Relaxed surfaces of NpSi3 (Pm-3m)

Miller indices refer to the conventional cell with roughly a = 4.0 Å. A slab's termination, or an adsorbate's site, needn't be the most stable one. Unless it was free, the lattice is the bulk crystal's, which may come from another functional.

A (211) slab (6 Np and 18 Si atoms), relaxed in RPBE:
24
Lattice="5.6556 0 0 0 7.0003 0 0 0 25.2988" pbc="T T F"
Np 2.944 0.063 8.525
Si 0.116 0.325 8.453
Si 2.944 4.012 8.453
Si 1.348 2.334 9.295
Si 4.54 2.334 9.295
Np 0.116 4.845 10.13
Si 2.944 5.167 10.546
Si 1.478 0.262 10.974
Si 4.41 0.262 10.974
Np 2.944 2.583 11.805
Si 0.116 2.634 11.89
Si 1.53 4.939 12.65
Si 4.358 4.939 12.65
Si 2.944 0.243 13.41
Np 0.116 0.294 13.495
Si 1.583 2.615 14.326
Si 4.305 2.615 14.326
Si 0.116 4.711 14.754
Np 2.944 5.033 15.17
Si 1.712 0.543 16.005
Si 4.176 0.543 16.005
Si 2.944 2.552 16.847
Np 0.116 2.814 16.775
Si 0.116 5.866 16.847

A (211) slab with H added as an adsorbate (1 H, 6 Np and 18 Si atoms), relaxed in RPBE with the first 15 atoms held:
25
Lattice="5.6556 0 0 0 7.0003 0 0 0 25.2988" pbc="T T F"
Si 0.116 0.325 7.203
Si 2.944 4.012 7.203
Np 2.944 0.063 7.275
Si 1.348 2.334 8.045
Si 4.54 2.334 8.045
Np 0.116 4.845 8.88
Si 2.944 5.167 9.296
Si 1.478 0.262 9.724
Si 4.41 0.262 9.724
Si 0.116 2.634 10.64
Np 2.944 2.583 10.555
Si 1.53 4.939 11.4
Si 4.358 4.939 11.4
Si 2.944 0.243 12.16
Np 0.116 0.294 12.245
Si 1.553 2.632 13.056
Si 4.301 2.614 13.069
Si 0.119 4.702 13.497
Np 2.954 5.034 13.942
Si 1.722 0.601 14.737
Si 4.169 0.579 14.819
Np 0.138 2.825 15.563
Si 0.144 5.896 15.559
Si 2.928 2.64 15.763
H 1.955 2.575 17.054

A (211) slab with CO added as an adsorbate (1 C, 6 Np, 1 O and 18 Si atoms, net moment 0.1 μB), relaxed in RPBE with the first 15 atoms held:
26
Lattice="5.6556 0 0 0 7.0003 0 0 0 25.2988" pbc="T T F"
Si 0.116 0.325 7.203
Si 2.944 4.012 7.203
Np 2.944 0.063 7.275
Si 1.348 2.334 8.045
Si 4.54 2.334 8.045
Np 0.116 4.845 8.88
Si 2.944 5.167 9.296
Si 1.478 0.262 9.724
Si 4.41 0.262 9.724
Si 0.116 2.634 10.64
Np 2.944 2.583 10.555
Si 1.53 4.939 11.4
Si 4.358 4.939 11.4
Si 2.944 0.243 12.16
Np 0.116 0.294 12.245
Si 1.572 2.613 13.088
Si 4.299 2.604 13.086
Si 0.121 4.689 13.506
Np 2.956 5.034 13.921
Si 1.712 0.535 14.767
Si 4.202 0.532 14.768
Si 2.948 2.558 15.554
Np 0.145 2.834 15.606
Si 0.159 5.817 15.608
C 1.274 3.687 17.607
O 1.778 4.081 18.577
